Relaxed structures from a DFT study of these cases:
- an O vacancy with added NH near the interface of amorphous HfO2 on amorphous In2O3
- an O vacancy near the interface of amorphous HfO2 on amorphous In2O3

They can include metastable forms and reference structures, such as a clean host or a free molecule. Learned potentials proposed many of the starting structures, and made any amorphous part.

A periodic cell (HHf40In52NO157, charge +1, net moment 1 μB), relaxed in HSE06:
251
Lattice="11 0 0 0 11 0 0 0 26.2338" pbc="T T T"
O 10.874 9.49 0.025
Hf 5.54 5.519 0.348
O 9.518 7.174 0.32
Hf 7.715 8.109 0.258
O 5.78 9.458 0.3
O 10.981 4.525 0.394
O 3.839 6.456 0.534
O 1.034 0.855 0.57
In 1.766 5.667 0.621
In 9.824 0.221 0.661
O 7.731 0.833 0.747
O 2.704 3.667 0.996
O 2.732 9.721 1.103
In 5.721 0.35 1.405
In 0.746 2.889 1.408
In 4.21 8.312 1.375
O 3.78 1.292 1.612
O 6.476 7.136 1.622
O 8.632 9.333 1.706
O 9.884 1.963 1.93
In 10.717 8.331 1.914
In 7.933 2.875 2.039
O 5.577 4.62 2.117
O 1.498 7.246 2.07
In 2.095 0.177 2.453
O 6.118 2.029 2.632
In 4.202 3.092 2.693
O 0.991 4.763 2.881
O 8.293 4.757 2.932
O 0.207 10.172 3.056
O 1.337 1.973 3.293
O 5.62 10.245 3.273
In 6.581 5.931 3.425
O 4.181 7.622 3.363
In 7.457 9.258 3.369
In 10.147 5.347 3.596
In 2.352 6.495 3.786
O 10.084 7.452 3.765
In 10.268 1.517 3.964
O 8.241 2.104 4.136
O 3.491 4.55 4.15
O 7.208 7.591 4.447
O 2.643 10.621 4.52
In 6.328 1.019 4.582
In 1.596 3.638 4.631
O 4.35 2.064 4.655
O 10.458 3.479 4.837
In 4.186 9.118 4.836
O 7.875 10.516 4.948
In 0.76 9.619 5.018
O 2.209 8.095 5.28
O 6.403 5.051 5.407
In 8.274 3.621 5.587
O 9.202 5.51 5.633
O 1.311 5.621 5.551
In 8.969 7.538 5.633
O 10.687 0.506 5.698
In 4.776 3.781 5.809
In 3.187 0.93 6.138
O 6.667 2.434 6.249
O 5.051 10.748 6.176
O 1.813 2.594 6.423
O 10.337 8.941 6.453
O 4.604 7.983 6.609
In 8.971 10.582 6.666
In 10.774 4.946 6.916
In 2.604 6.787 6.971
In 5.995 6.409 7.115
O 7.575 7.901 7.147
O 4.157 5.276 7.21
In 0.317 1.632 7.528
O 4.193 2.412 7.466
O 9.641 3.172 7.487
O 1.876 10.975 7.639
In 5.678 9.421 7.844
In 5.984 1.44 7.911
O 1.518 5.051 8.136
O 7.382 10.817 8.066
O 10.001 6.397 8.243
O 10.104 0.155 8.389
In 2.936 3.669 8.529
O 1.623 7.734 8.521
O 7.263 5.203 8.613
In 0.406 9.385 8.56
O 4.694 0.034 9.041
In 8.25 7.224 9.039
O 5.919 7.755 9.067
O 1.478 2.228 9.365
In 8.734 3.61 9.394
In 2.674 0.454 9.63
O 6.605 2.438 9.632
In 0.589 6.145 9.625
O 9.592 8.878 9.652
In 8.629 10.851 9.979
O 4.037 4.263 10.138
In 6.032 4.514 10.167
O 10.42 4.472 10.187
O 1.388 10.044 10.401
O 9.319 1.879 10.63
O 6.691 10.105 10.836
In 5.585 0.901 10.898
In 0.366 2.877 11.128
O 7.899 7.361 11.132
In 5.678 8.084 11.101
O 3.546 7.509 11.233
O 3.618 1.29 11.356
O 7.774 4.306 11.383
O 0.492 7.151 11.418
O 1.685 4.627 11.645
O 5.68 5.984 11.651
In 9.695 8.272 11.756
In 1.985 8.699 11.837
In 3.616 5.441 11.873
O 9.08 10.3 12.01
O 6.753 1.258 12.527
In 8.32 2.632 12.469
In 7.548 5.97 12.725
O 0.961 1.557 12.78
O 10.249 3.654 12.945
In 0.161 5.508 12.87
In 3.039 2.336 13.095
O 5.888 8.744 13.111
O 4.437 3.864 13.222
O 0.229 8.997 13.249
In 7.248 10.325 13.169
O 9.439 6.797 13.342
O 3.196 9.344 13.434
In 10.442 10.908 13.425
N 3.432 6.601 13.81
H 2.572 7.159 13.795
O 9.277 1.531 14.038
O 7.288 3.443 14.282
O 1.666 3.829 14.276
O 6.425 6.021 14.514
Hf 0.147 2.602 14.609
Hf 4.603 8.287 14.626
O 8.848 9.38 14.592
O 3.692 1.095 14.659
O 0.656 6.304 14.773
In 2.274 10.505 14.825
Hf 5.506 4.161 14.899
Hf 10.444 7.988 15.09
O 6.923 0.307 15.153
O 0.506 0.508 15.176
Hf 2.346 5.39 15.542
O 1.254 8.79 15.635
Hf 8.014 2.11 15.68
O 9.727 3.532 15.728
O 6.325 8.46 15.726
O 3.648 3.882 15.968
O 3.909 9.738 16.033
Hf 4.979 0.616 16.219
O 9.096 6.427 16.18
O 3.406 7.105 16.157
O 5.957 2.525 16.322
Hf 7.111 6.795 16.467
Hf 8.085 9.953 16.461
O 9.19 0.704 16.618
O 0.974 2.409 16.614
O 5.785 5.237 16.736
O 9.991 9.096 16.86
Hf 9.385 4.697 17.303
Hf 2.309 8.469 17.307
Hf 0.144 0.77 17.425
O 1.74 5.013 17.371
O 8.085 3.158 17.536
O 6.29 10.681 17.494
O 3.681 1.116 17.645
Hf 2.627 3.067 17.685
O 7.745 8.297 17.763
O 1.511 10.341 17.843
Hf 6.31 3.918 18.091
O 0.733 7.433 18.092
O 7.667 5.566 18.296
O 4.452 3.377 18.589
O 10.629 4.433 18.781
O 8.549 10.267 18.822
Hf 9.993 8.56 18.865
O 10.105 1.527 19.045
O 1.528 1.619 18.965
O 3.204 8.996 19.119
Hf 6.609 9.613 19.128
Hf 2.949 0.083 19.387
Hf 1.229 5.794 19.37
O 5.836 7.794 19.392
O 2.16 3.853 19.622
O 3.155 6.259 19.56
O 9.034 7.197 19.927
O 4.98 10.63 19.945
Hf 0.256 2.896 20.138
O 6.149 4.427 20.136
Hf 7.144 6.371 20.264
O 10.555 9.885 20.262
Hf 8.973 0.537 20.431
Hf 4.027 7.658 20.507
O 7.23 1.752 20.604
Hf 4.124 3.596 20.556
O 0.464 7.412 20.59
O 3.696 1.633 20.79
O 7.229 10.193 21.053
O 0.311 4.873 21.166
O 1.969 10.683 21.218
O 9.621 2.416 21.348
O 8.454 5.088 21.301
O 5.466 6.644 21.523
Hf 5.663 0.709 21.553
Hf 0.861 9.05 21.755
Hf 7.456 3.449 21.853
Hf 9.913 6.49 21.858
O 1.128 2.426 21.979
O 3.224 4.669 21.973
O 7.805 7.526 22.04
O 2.77 8.031 22.039
O 5.395 2.79 22.161
O 9.343 0.065 22.379
O 10.014 8.471 22.651
O 4.277 10.897 22.75
Hf 2.512 1.037 22.814
Hf 8.054 9.513 22.904
Hf 1.345 4.406 23.002
O 0.7 6.431 23.14
O 6.454 4.763 23.185
Hf 10.252 1.725 23.29
Hf 6.447 6.788 23.406
O 6.799 0.277 23.515
O 8.237 2.732 23.522
Hf 4.439 4.372 23.639
O 6.15 8.816 23.64
O 0.851 0.545 23.814
O 3.017 2.79 23.816
O 1.139 8.988 23.849
O 9.292 6.216 23.937
O 10.789 3.593 23.983
O 4.546 6.412 23.996
Hf 2.596 7.272 24.026
O 2.509 5.187 24.48
Hf 5.021 10.274 24.564
Hf 10.459 7.839 24.72
O 8.565 8.958 24.812
O 3.159 0.435 24.878
O 3.489 8.905 24.93
O 9.384 1.062 25.024
Hf 7.458 1.714 25.112
In 9.427 4.639 25.292
O 6.887 6.537 25.421
O 4.987 3.882 25.532
Hf 1.755 10.129 25.535
O 5.502 1.103 25.591
O 1.236 7.266 25.599
In 3.566 2.241 25.89
O 7.887 3.519 26.174

A periodic cell (HHf40In52NO157, charge +1, net moment 1 μB), relaxed in HSE06:
251
Lattice="11 0 0 0 11 0 0 0 26.2338" pbc="T T T"
O 10.872 9.498 0.034
O 9.515 7.167 0.3
Hf 7.714 8.126 0.252
O 5.79 9.459 0.291
O 10.999 4.546 0.412
Hf 5.558 5.518 0.361
O 3.861 6.465 0.54
In 9.832 0.237 0.631
O 1.055 0.849 0.575
In 1.784 5.688 0.6
O 7.739 0.852 0.74
O 2.719 3.675 0.997
O 2.743 9.704 1.11
In 5.736 0.348 1.4
In 0.77 2.9 1.425
In 4.24 8.316 1.393
O 3.79 1.282 1.605
O 6.514 7.133 1.64
O 8.646 9.33 1.703
O 9.917 1.96 1.904
In 10.718 8.33 1.921
In 7.957 2.844 2.04
O 5.575 4.62 2.128
O 1.489 7.232 2.088
In 2.119 0.16 2.459
O 6.123 2.03 2.625
In 4.205 3.077 2.695
O 1.016 4.746 2.9
O 8.299 4.693 3.021
O 0.216 10.168 3.089
O 5.66 10.212 3.244
O 1.37 1.951 3.299
In 6.589 5.906 3.439
O 4.198 7.587 3.368
In 7.486 9.202 3.371
In 10.175 5.329 3.622
In 2.362 6.452 3.79
O 10.045 7.431 3.752
In 10.303 1.429 3.929
O 8.271 1.989 4.087
O 3.493 4.513 4.167
In 6.355 0.958 4.549
O 7.193 7.56 4.481
O 2.678 10.56 4.508
O 4.364 2.013 4.634
In 1.586 3.608 4.659
O 10.449 3.413 4.775
In 4.22 9.056 4.86
In 0.801 9.581 5.047
O 7.901 10.438 4.966
O 2.236 8.038 5.3
O 6.426 5.006 5.404
In 8.322 3.563 5.501
O 1.278 5.578 5.569
In 8.967 7.499 5.65
O 10.719 0.458 5.699
O 9.236 5.472 5.669
In 4.812 3.724 5.786
In 3.223 0.874 6.11
O 5.107 10.689 6.148
O 6.709 2.387 6.192
O 1.844 2.557 6.446
O 10.364 8.877 6.464
O 4.638 7.918 6.632
In 9.013 10.533 6.668
In 10.761 4.922 7.003
In 2.608 6.714 6.988
In 6.016 6.328 7.12
O 4.168 5.203 7.195
O 7.582 7.85 7.184
O 4.242 2.331 7.422
O 9.658 3.081 7.421
In 0.347 1.554 7.526
O 1.911 10.892 7.581
In 6.025 1.339 7.815
In 5.752 9.315 7.851
O 1.551 5.004 8.146
O 7.431 10.747 8.076
O 10.05 6.413 8.309
O 10.155 0.065 8.4
In 2.929 3.559 8.44
O 7.28 5.143 8.585
O 1.664 7.652 8.564
In 0.39 9.252 8.589
O 4.741 10.933 8.957
In 8.258 7.152 9.083
O 5.939 7.651 9.119
In 8.717 3.448 9.316
O 1.524 2.124 9.354
O 6.661 2.364 9.539
In 2.697 0.31 9.557
In 0.64 6.042 9.706
O 9.579 8.826 9.709
O 10.441 4.31 9.985
In 8.671 10.774 10.002
O 4.081 4.099 10.059
In 6.066 4.439 10.132
O 1.429 9.928 10.398
O 9.327 1.78 10.621
In 5.65 0.79 10.766
O 6.704 9.985 10.833
In 0.376 2.853 11.091
O 7.913 7.276 11.189
In 5.674 7.98 11.159
O 3.689 1.062 11.264
O 7.814 4.227 11.301
O 3.552 7.383 11.349
O 1.621 4.723 11.482
O 0.456 7.135 11.455
In 3.587 5.307 11.689
O 5.696 5.854 11.702
In 9.684 8.25 11.822
In 1.974 8.6 11.889
O 9.025 10.268 12.079
In 8.309 2.559 12.412
O 6.709 1.22 12.455
In 7.693 5.819 12.708
O 1.123 1.749 12.777
In 3.181 2.13 12.94
O 10.231 3.69 12.863
In 0.252 5.515 12.982
O 4.35 3.78 13.114
O 5.798 8.72 13.158
In 7.136 10.293 13.151
H 4.887 6.194 13.348
O 0.191 9.009 13.309
O 9.496 6.755 13.41
O 3.114 9.191 13.532
In 10.216 10.794 13.689
O 9.286 1.598 14.018
O 7.202 3.429 14.179
N 4.35 6.214 14.223
O 1.512 4.142 14.305
Hf 0.183 2.691 14.541
O 6.691 5.96 14.544
O 3.718 1.036 14.609
O 8.806 9.38 14.64
O 0.858 6.543 14.749
Hf 5.41 4.221 14.84
Hf 4.541 8.336 14.775
In 2.241 10.517 14.818
O 6.908 0.349 15.139
O 0.512 0.595 15.139
Hf 10.476 7.999 15.154
Hf 7.982 2.192 15.631
Hf 2.465 5.546 15.579
O 9.696 3.597 15.67
O 1.187 8.942 15.736
O 6.296 8.481 15.777
O 3.602 3.875 15.931
O 3.86 9.839 16.117
Hf 4.951 0.68 16.24
O 9.172 6.487 16.234
O 5.923 2.598 16.29
O 3.341 7.289 16.283
Hf 7.146 6.829 16.477
Hf 8.057 10.032 16.497
O 9.169 0.775 16.577
O 0.949 2.487 16.58
O 5.741 5.319 16.7
O 9.969 9.208 16.886
Hf 9.393 4.718 17.287
Hf 0.115 0.857 17.416
O 1.777 5.104 17.366
Hf 2.239 8.579 17.398
O 8.051 3.215 17.495
O 6.26 10.731 17.492
O 3.654 1.204 17.649
Hf 2.588 3.147 17.674
O 7.763 8.348 17.792
O 1.468 10.452 17.918
Hf 6.271 3.988 18.045
O 0.664 7.499 18.122
O 7.652 5.614 18.264
O 4.418 3.468 18.573
O 10.637 4.474 18.766
O 8.499 10.357 18.812
Hf 9.921 8.621 18.855
O 10.082 1.588 19.04
O 1.502 1.722 18.955
Hf 6.572 9.679 19.145
O 3.167 9.087 19.189
Hf 2.921 0.178 19.406
Hf 1.206 5.859 19.387
O 5.818 7.858 19.402
O 2.144 3.932 19.637
O 3.126 6.338 19.567
O 9.028 7.217 19.929
O 4.969 10.724 19.936
Hf 0.242 2.957 20.149
O 6.138 4.476 20.109
Hf 7.131 6.414 20.254
O 10.497 9.921 20.273
Hf 8.959 0.59 20.436
Hf 4.104 3.666 20.548
Hf 4.012 7.715 20.526
O 7.217 1.799 20.612
O 0.468 7.449 20.633
O 3.667 1.706 20.797
O 7.209 10.238 21.06
O 0.285 4.92 21.176
O 1.926 10.758 21.223
O 9.606 2.464 21.349
O 8.433 5.132 21.297
O 5.457 6.679 21.518
Hf 5.649 0.77 21.563
Hf 0.837 9.107 21.758
Hf 7.442 3.495 21.852
Hf 9.894 6.532 21.863
O 1.11 2.482 21.992
O 3.206 4.719 21.985
O 7.793 7.57 22.035
O 2.757 8.089 22.053
O 5.38 2.845 22.156
O 9.327 0.113 22.384
O 10.002 8.514 22.659
O 4.261 10.938 22.744
Hf 2.491 1.081 22.826
Hf 8.046 9.554 22.906
Hf 1.328 4.449 23.018
O 6.442 4.801 23.188
O 0.679 6.465 23.172
Hf 10.24 1.774 23.29
Hf 6.44 6.822 23.402
O 6.784 0.319 23.514
O 8.218 2.768 23.518
Hf 4.429 4.408 23.642
O 6.145 8.852 23.634
O 0.833 0.593 23.82
O 3.01 2.827 23.827
O 9.27 6.252 23.933
O 1.129 9.03 23.85
O 10.769 3.641 23.997
O 4.532 6.45 23.979
Hf 2.592 7.312 24.024
O 2.499 5.223 24.499
Hf 5.015 10.305 24.554
Hf 10.459 7.866 24.716
O 8.563 8.992 24.815
O 3.15 0.456 24.879
O 3.492 8.934 24.923
O 9.372 1.102 25.018
Hf 7.451 1.757 25.112
In 9.431 4.703 25.327
O 6.871 6.565 25.419
O 4.995 3.901 25.527
O 5.502 1.121 25.595
O 1.247 7.318 25.61
Hf 1.762 10.138 25.552
In 3.572 2.255 25.892
O 7.889 3.559 26.19

A periodic cell (HHf40In52NO157), relaxed in HSE06:
251
Lattice="11 0 0 0 11 0 0 0 26.2338" pbc="T T T"
O 10.875 9.498 0.033
Hf 7.717 8.123 0.246
O 9.517 7.167 0.298
O 5.79 9.464 0.289
O 10.996 4.545 0.408
Hf 5.554 5.524 0.355
O 3.858 6.471 0.537
In 9.833 0.236 0.632
O 1.051 0.853 0.574
In 1.783 5.688 0.6
O 7.739 0.848 0.739
O 2.717 3.678 0.998
O 2.745 9.71 1.106
In 5.734 0.355 1.399
In 0.766 2.902 1.425
In 4.24 8.32 1.393
O 3.788 1.29 1.608
O 6.503 7.14 1.633
O 8.648 9.33 1.7
O 9.909 1.961 1.909
In 10.722 8.332 1.919
In 7.952 2.858 2.041
O 5.571 4.629 2.126
O 1.495 7.236 2.085
In 2.114 0.165 2.456
O 6.121 2.036 2.623
In 4.203 3.087 2.7
O 1.014 4.753 2.899
O 8.3 4.723 2.98
O 0.221 10.165 3.087
O 5.658 10.224 3.243
O 1.363 1.958 3.294
In 6.589 5.912 3.439
O 4.195 7.601 3.369
In 7.485 9.22 3.368
In 10.168 5.327 3.623
O 10.054 7.429 3.749
In 2.357 6.465 3.796
In 10.292 1.447 3.935
O 8.259 2.024 4.1
O 3.491 4.53 4.172
O 7.204 7.571 4.467
O 2.68 10.577 4.505
In 6.349 0.977 4.559
O 4.366 2.038 4.642
In 1.581 3.619 4.66
O 10.443 3.424 4.768
In 4.219 9.072 4.863
O 7.904 10.461 4.958
In 0.806 9.603 5.054
O 2.239 8.052 5.302
O 6.429 5.019 5.41
In 8.325 3.568 5.548
O 1.279 5.59 5.573
In 8.976 7.506 5.639
O 10.709 0.469 5.694
O 9.242 5.478 5.677
In 4.803 3.747 5.805
In 3.218 0.895 6.115
O 5.103 10.713 6.141
O 6.697 2.399 6.21
O 1.829 2.546 6.42
O 10.365 8.89 6.458
O 4.65 7.937 6.629
In 9.008 10.541 6.672
In 10.768 4.941 7.028
In 2.618 6.724 6.993
In 6.028 6.343 7.148
O 4.183 5.225 7.217
O 7.607 7.856 7.175
O 4.222 2.365 7.447
O 9.644 3.104 7.426
In 0.349 1.573 7.532
O 1.906 10.901 7.571
In 6.009 1.362 7.837
In 5.755 9.331 7.859
O 1.573 5.005 8.143
O 7.423 10.764 8.072
O 10.074 6.426 8.333
O 10.15 0.086 8.392
In 2.969 3.599 8.541
O 7.274 5.138 8.614
O 1.663 7.665 8.55
In 0.381 9.257 8.585
O 4.732 10.939 8.946
In 8.273 7.16 9.087
O 5.972 7.65 9.097
In 8.704 3.477 9.342
O 1.533 2.141 9.356
In 2.689 0.316 9.55
O 6.623 2.376 9.566
In 0.692 6.038 9.728
O 9.576 8.852 9.697
O 10.465 4.307 9.966
In 8.663 10.786 10.01
O 4.049 4.186 10.173
In 6.038 4.465 10.187
O 1.406 9.948 10.384
O 9.311 1.788 10.616
In 5.639 0.783 10.779
O 6.685 9.97 10.814
In 0.386 2.873 11.107
In 5.662 7.98 11.144
O 7.95 7.281 11.182
O 3.566 7.437 11.208
O 3.677 1.051 11.258
O 7.821 4.229 11.309
O 0.474 7.161 11.448
O 1.639 4.759 11.501
O 5.734 5.892 11.733
In 9.706 8.263 11.816
In 2.005 8.61 11.848
In 3.602 5.41 11.917
O 9.007 10.262 12.084
In 8.293 2.551 12.42
O 6.721 1.178 12.456
In 7.711 5.84 12.717
O 1.127 1.748 12.77
In 3.184 2.134 12.94
O 10.227 3.691 12.86
In 0.26 5.517 12.986
O 4.458 3.684 13.106
O 5.789 8.672 13.163
In 7.114 10.251 13.161
O 0.193 9.023 13.314
O 9.526 6.773 13.409
O 3.108 9.184 13.508
H 4.936 6.244 13.559
In 10.19 10.78 13.706
O 9.287 1.592 14.017
N 4.064 6.169 14.09
O 7.194 3.374 14.171
O 1.516 4.114 14.292
Hf 0.178 2.682 14.539
O 3.699 1.017 14.602
O 6.806 5.902 14.572
O 8.779 9.355 14.647
Hf 5.424 4.234 14.821
O 0.84 6.519 14.768
Hf 4.476 8.241 14.757
In 2.227 10.496 14.794
O 6.901 0.333 15.141
O 0.507 0.585 15.14
Hf 10.479 7.978 15.153
Hf 2.509 5.549 15.507
Hf 7.969 2.186 15.631
O 9.69 3.594 15.665
O 1.19 8.923 15.732
O 6.229 8.418 15.773
O 3.607 3.853 15.92
O 3.837 9.813 16.095
Hf 4.934 0.653 16.219
O 5.916 2.591 16.288
O 9.215 6.5 16.262
O 3.342 7.272 16.329
Hf 7.143 6.803 16.428
Hf 8.054 10.031 16.495
O 9.163 0.769 16.577
O 0.94 2.48 16.578
O 5.713 5.329 16.697
O 9.985 9.242 16.883
Hf 9.398 4.718 17.278
Hf 0.115 0.842 17.407
O 1.806 5.101 17.365
Hf 2.244 8.576 17.391
O 8.045 3.216 17.488
O 6.247 10.707 17.481
O 3.659 1.183 17.644
Hf 2.584 3.168 17.643
O 7.773 8.348 17.773
O 1.472 10.449 17.92
Hf 6.257 3.985 18.021
O 0.662 7.501 18.126
O 7.646 5.606 18.25
O 4.412 3.451 18.569
O 10.639 4.461 18.762
Hf 9.91 8.612 18.828
O 8.488 10.358 18.812
O 1.503 1.718 18.949
O 10.084 1.574 19.039
Hf 6.57 9.67 19.134
O 3.168 9.078 19.197
Hf 2.922 0.179 19.389
Hf 1.218 5.845 19.357
O 5.824 7.85 19.406
O 2.144 3.922 19.642
O 3.139 6.315 19.586
O 9.036 7.198 19.918
O 4.971 10.723 19.93
Hf 0.247 2.948 20.139
O 6.138 4.465 20.099
Hf 7.135 6.4 20.231
O 10.489 9.901 20.263
Hf 8.961 0.58 20.432
Hf 4.098 3.663 20.536
Hf 4.016 7.706 20.525
O 7.22 1.789 20.616
O 0.481 7.43 20.638
O 3.667 1.7 20.8
O 7.205 10.232 21.061
O 0.283 4.909 21.175
O 1.922 10.753 21.223
O 9.61 2.455 21.346
O 8.429 5.126 21.297
O 5.465 6.662 21.516
Hf 5.645 0.765 21.553
Hf 0.838 9.095 21.744
Hf 7.44 3.487 21.847
Hf 9.902 6.524 21.847
O 1.109 2.472 21.994
O 3.206 4.71 21.988
O 7.797 7.569 22.025
O 2.766 8.081 22.057
O 5.381 2.841 22.153
O 9.332 0.103 22.383
O 10.006 8.505 22.653
O 4.265 10.931 22.744
Hf 2.493 1.073 22.819
Hf 8.047 9.544 22.898
Hf 1.328 4.444 23.011
O 6.448 4.788 23.196
O 0.678 6.457 23.176
Hf 10.244 1.768 23.284
Hf 6.448 6.811 23.389
O 6.788 0.309 23.52
O 8.221 2.758 23.513
Hf 4.431 4.401 23.637
O 6.148 8.841 23.636
O 0.838 0.588 23.825
O 3.014 2.818 23.828
O 1.13 9.023 23.845
O 9.267 6.246 23.928
O 10.771 3.633 23.997
O 4.539 6.442 23.98
Hf 2.596 7.306 24.021
O 2.5 5.218 24.497
Hf 5.02 10.3 24.553
Hf 10.461 7.858 24.707
O 8.568 8.986 24.811
O 3.154 0.451 24.879
O 3.493 8.93 24.921
O 9.377 1.098 25.018
Hf 7.455 1.748 25.107
In 9.43 4.695 25.317
O 6.875 6.562 25.416
O 4.99 3.902 25.53
Hf 1.762 10.135 25.542
O 5.502 1.123 25.594
O 1.248 7.316 25.608
In 3.57 2.254 25.891
O 7.89 3.552 26.185

A periodic cell (Hf40In52O158), relaxed in r2SCAN:
250
Lattice="11 0 0 0 11 0 0 0 26.2338" pbc="T T T"
O 5.896 9.48 0.142
O 9.535 7.148 0.201
Hf 7.719 8.164 0.158
O 0.023 4.577 0.344
Hf 5.584 5.504 0.286
O 1.064 0.817 0.542
In 1.841 5.701 0.486
O 3.919 6.499 0.503
In 9.85 0.248 0.604
O 7.735 0.894 0.702
O 2.724 3.684 0.953
O 2.815 9.637 1.088
In 5.728 0.335 1.328
In 0.76 2.917 1.393
O 3.771 1.26 1.541
In 4.412 8.33 1.463
O 6.5 7.197 1.59
O 8.663 9.341 1.609
In 10.71 8.294 1.847
O 9.895 2.007 1.874
In 7.905 2.869 2.018
O 5.597 4.572 2.041
O 1.474 7.175 2.026
In 2.119 0.114 2.43
O 6.091 1.964 2.628
In 4.194 3.038 2.663
O 0.961 4.67 2.882
O 5.489 9.957 2.999
O 0.194 10.125 2.999
O 8.176 4.682 3.174
O 1.329 1.904 3.264
In 7.444 9.172 3.256
In 6.282 5.993 3.445
O 4.297 7.336 3.392
In 10.137 5.322 3.623
In 2.341 6.357 3.711
O 9.975 7.418 3.684
In 10.258 1.435 3.919
O 8.227 1.971 4.057
O 3.482 4.465 4.126
O 7.073 7.6 4.464
O 2.649 10.494 4.468
In 6.309 0.948 4.58
O 4.314 1.954 4.622
In 1.579 3.529 4.628
O 10.396 3.429 4.845
In 4.203 8.966 4.808
O 7.812 10.414 4.874
In 0.746 9.509 4.978
O 2.213 7.968 5.174
In 8.13 3.684 5.305
O 6.288 5.03 5.38
O 1.235 5.516 5.517
In 8.862 7.514 5.568
O 10.684 0.399 5.661
In 4.723 3.669 5.819
O 9.176 5.496 5.777
In 3.183 0.785 6.119
O 5.07 10.616 6.085
O 6.649 2.424 6.192
O 1.813 2.458 6.397
O 10.311 8.814 6.428
O 4.542 7.868 6.641
In 8.962 10.496 6.602
In 10.731 4.699 6.893
In 2.562 6.647 6.877
In 5.926 6.303 7.148
O 4.07 5.134 7.25
O 7.578 7.758 7.204
In 0.317 1.488 7.522
O 4.184 2.276 7.468
O 9.689 2.958 7.538
O 1.866 10.798 7.627
In 5.677 9.323 7.83
In 6.024 1.402 7.89
O 7.373 10.748 8.012
O 1.431 4.831 8.106
O 10.094 0.007 8.398
O 1.425 7.526 8.362
In 2.933 3.532 8.564
O 7.063 5.117 8.601
In 0.386 9.277 8.585
O 9.774 5.532 8.909
O 4.707 10.933 9.018
In 8.167 7.044 9.135
O 5.925 7.676 9.117
In 8.639 3.642 9.242
O 1.479 2.042 9.355
In 2.674 0.231 9.641
O 6.588 2.421 9.641
In 0.713 6.011 9.635
O 9.523 8.677 9.6
In 8.594 10.715 9.893
O 3.944 4.163 10.25
In 5.954 4.474 10.276
O 9.38 2.006 10.514
O 1.396 9.82 10.458
In 5.575 0.864 10.851
O 6.708 10.082 10.857
In 0.373 2.587 11.095
O 1.322 4.539 11.136
O 3.518 7.429 11.094
In 5.624 8.02 11.139
O 3.598 1.202 11.343
O 7.867 4.393 11.279
O 0.359 7.093 11.336
O 7.815 7.31 11.272
O 5.601 5.911 11.81
In 9.641 8.215 11.761
In 3.43 5.453 11.871
O 9.14 10.299 11.918
In 1.961 8.428 11.997
In 8.311 2.671 12.349
O 6.724 1.332 12.499
O 0.955 1.381 12.781
O 10.271 3.586 12.763
In 0.19 5.454 12.79
In 7.494 5.907 12.889
In 3.082 2.256 13.065
O 5.937 8.777 13.11
In 7.276 10.383 13.115
O 4.263 3.983 13.269
O 0.21 8.861 13.321
O 2.081 6.229 13.43
O 9.506 6.702 13.412
O 3.275 9.136 13.488
In 10.401 10.783 13.477
O 9.235 1.519 13.926
O 1.586 3.71 14.076
O 7.23 3.731 14.175
Hf 0.108 2.479 14.519
O 8.867 9.459 14.53
O 3.683 1.02 14.604
O 6.148 6.312 14.595
Hf 4.794 8.302 14.677
In 2.285 10.376 14.78
Hf 5.377 4.294 14.948
O 6.927 0.394 15.104
Hf 10.416 7.88 15.136
O 0.528 0.425 15.193
Hf 2.09 5.269 15.335
O 3.62 6.692 15.39
O 9.707 3.578 15.459
Hf 7.993 2.235 15.554
O 0.145 5.917 15.588
O 1.353 8.515 15.617
O 6.463 8.708 15.756
O 3.531 3.823 15.871
O 3.939 9.787 16.033
O 8.782 6.59 16.07
Hf 4.986 0.667 16.178
O 5.961 2.604 16.227
Hf 8.105 10.052 16.415
O 9.206 0.845 16.521
O 0.939 2.507 16.522
Hf 6.919 6.934 16.641
O 4.084 7.293 16.66
O 5.753 5.216 16.778
O 10.015 9.137 16.775
Hf 9.578 4.894 16.946
O 8.188 3.357 17.322
Hf 0.158 0.854 17.382
O 1.983 5.154 17.385
Hf 2.336 8.524 17.357
O 6.318 10.805 17.482
O 3.705 1.185 17.613
Hf 2.659 3.166 17.648
O 1.538 10.379 17.744
O 7.813 8.414 17.815
Hf 6.429 3.954 18.094
O 0.738 7.538 18.123
O 7.659 5.673 18.293
O 4.496 3.459 18.525
O 10.674 4.551 18.597
O 8.587 10.408 18.742
Hf 9.981 8.656 18.813
O 1.515 1.684 18.892
O 10.093 1.64 18.978
Hf 6.636 9.711 19.095
O 3.192 9.08 19.152
Hf 2.975 0.175 19.347
Hf 1.258 5.862 19.313
O 5.844 7.862 19.277
O 2.171 3.906 19.606
O 3.191 6.31 19.588
O 9.098 7.263 19.886
O 4.989 10.696 19.91
Hf 0.239 3.009 20.058
O 6.18 4.488 20.121
Hf 7.187 6.444 20.2
O 10.573 9.972 20.202
Hf 8.982 0.642 20.372
O 7.224 1.841 20.499
Hf 4.136 3.688 20.492
Hf 4.07 7.728 20.485
O 0.534 7.473 20.604
O 3.715 1.72 20.713
O 7.259 10.281 20.992
O 0.305 4.946 21.1
O 1.978 10.778 21.16
O 9.598 2.536 21.288
O 8.476 5.167 21.252
Hf 5.665 0.797 21.513
O 5.521 6.721 21.468
Hf 0.892 9.133 21.702
Hf 7.486 3.519 21.787
Hf 9.942 6.566 21.801
O 1.114 2.505 21.909
O 3.234 4.742 21.942
O 7.842 7.625 21.963
O 2.818 8.107 22.01
O 5.403 2.855 22.123
O 9.351 0.162 22.316
O 10.05 8.565 22.597
O 4.276 10.972 22.688
Hf 2.483 1.092 22.779
Hf 8.083 9.59 22.841
Hf 1.349 4.464 22.962
O 6.484 4.815 23.132
O 0.691 6.477 23.144
Hf 10.246 1.819 23.244
Hf 6.522 6.833 23.348
O 6.811 0.347 23.447
O 8.226 2.797 23.476
O 6.178 8.865 23.549
Hf 4.472 4.414 23.578
O 0.818 0.63 23.745
O 3.008 2.842 23.767
O 9.247 6.308 23.843
O 1.191 9.063 23.782
O 10.774 3.694 23.937
O 4.596 6.451 23.93
Hf 2.659 7.332 23.961
O 2.525 5.244 24.463
Hf 5.048 10.314 24.487
Hf 10.5 7.903 24.642
O 8.596 9.024 24.745
O 3.138 0.435 24.829
O 3.561 8.929 24.854
O 9.381 1.137 24.981
Hf 7.456 1.796 25.072
In 9.425 4.791 25.298
O 6.922 6.556 25.372
O 5.501 1.145 25.527
O 5 3.896 25.464
O 1.313 7.399 25.553
Hf 1.819 10.07 25.556
In 3.551 2.25 25.835
O 7.866 3.617 26.159
O 10.884 9.494 26.186
